Relaxed structures: GaSb/In0.75Al0.25As0.4375Sb0.5625 on GaSb(001)

Each layer is strained to the substrate's lattice, and an alloy is one quasirandom cell.

A superlattice of the two layers (Al6As11Ga24In18Sb37), relaxed in r2SCAN:
96
Lattice="8.6394 0 0 0 8.6394 0 0 0 37.3915" pbc="T T T"
Ga 4.316 4.378 0.748
Ga 0.001 4.474 0.698
Ga 0.022 8.513 0.738
Ga 4.284 8.592 0.788
Sb 2.147 4.372 2.264
Sb 6.49 4.371 2.256
Sb 2.142 8.595 2.316
Sb 6.485 8.603 2.261
Ga 6.5 2.167 3.749
Ga 2.134 2.176 3.765
Ga 6.472 6.486 3.835
Ga 2.16 6.47 3.861
Sb 4.321 2.167 5.284
Sb 8.634 2.165 5.323
Sb 4.323 6.479 5.367
Sb 8.63 6.477 5.36
Ga 4.32 0.019 6.858
Ga 8.637 0.008 6.866
Ga 4.321 4.304 6.861
Ga 8.635 4.314 6.869
Sb 2.159 0.006 8.394
Sb 6.478 0.006 8.395
Sb 2.159 4.313 8.392
Sb 6.477 4.312 8.393
Ga 2.157 2.161 9.926
Ga 6.48 2.162 9.923
Ga 2.16 6.478 9.924
Ga 6.478 6.475 9.92
Sb 4.322 2.162 11.443
Sb 8.635 2.162 11.45
Sb 4.322 6.473 11.455
Sb 8.635 6.472 11.462
Ga 4.33 0.005 12.967
Ga 8.628 0.007 12.979
Ga -0.001 4.306 12.998
Ga 4.321 4.309 12.985
Sb 2.166 0.015 14.472
Sb 6.471 0.011 14.52
Sb 2.169 4.296 14.523
Sb 6.471 4.293 14.53
Ga 2.168 6.501 15.981
Ga 6.476 6.475 16.022
Ga 2.182 2.126 16.064
Ga 6.459 2.147 16.104
Sb 0.021 6.49 17.491
Sb 4.302 6.502 17.513
Sb 0.019 2.124 17.582
Sb 4.3 2.119 17.659
In 0.078 4.346 19.241
In 4.216 4.381 19.287
In 0.019 8.583 19.324
In 4.312 8.551 19.403
As 2.127 4.441 20.887
Sb 6.487 4.414 20.894
As 2.125 8.521 20.922
As 6.525 8.484 20.89
In 6.49 2.03 22.344
In 2.145 2.177 22.288
Al 2.055 6.469 22.34
Al 6.6 6.567 22.444
As 0.035 6.441 23.848
Sb 4.299 6.521 23.813
Sb 4.307 2.114 24.023
Sb 0.008 2.23 24.048
Al 8.633 4.494 25.414
In 0.064 8.516 25.537
In 4.371 4.387 25.593
In 4.226 8.564 25.714
Sb 2.033 4.341 27.09
Sb 6.651 4.447 27.196
As 2.084 8.614 27.202
Sb 6.529 8.544 27.293
In 2.049 2.084 28.768
In 2.057 6.546 28.782
In 6.596 2.197 28.887
Al 6.629 6.47 28.902
Sb 4.387 6.488 30.308
As 8.595 6.506 30.362
As 0.046 2.128 30.483
Sb 4.28 2.143 30.478
In 0.068 4.358 31.9
In 8.631 8.589 32.001
In 4.195 4.397 32.102
In 4.327 8.549 32.168
Sb 6.519 4.422 33.624
As 2.066 4.466 33.629
As 2.104 8.511 33.612
As 6.534 8.503 33.634
In 2.124 2.165 34.974
In 6.499 2.053 35.08
Al 2.027 6.499 35.081
Al 6.613 6.573 35.174
As 0.022 6.517 36.605
Sb 4.299 6.504 36.557
Sb 4.284 2.149 36.728
Sb 0.023 2.152 36.775
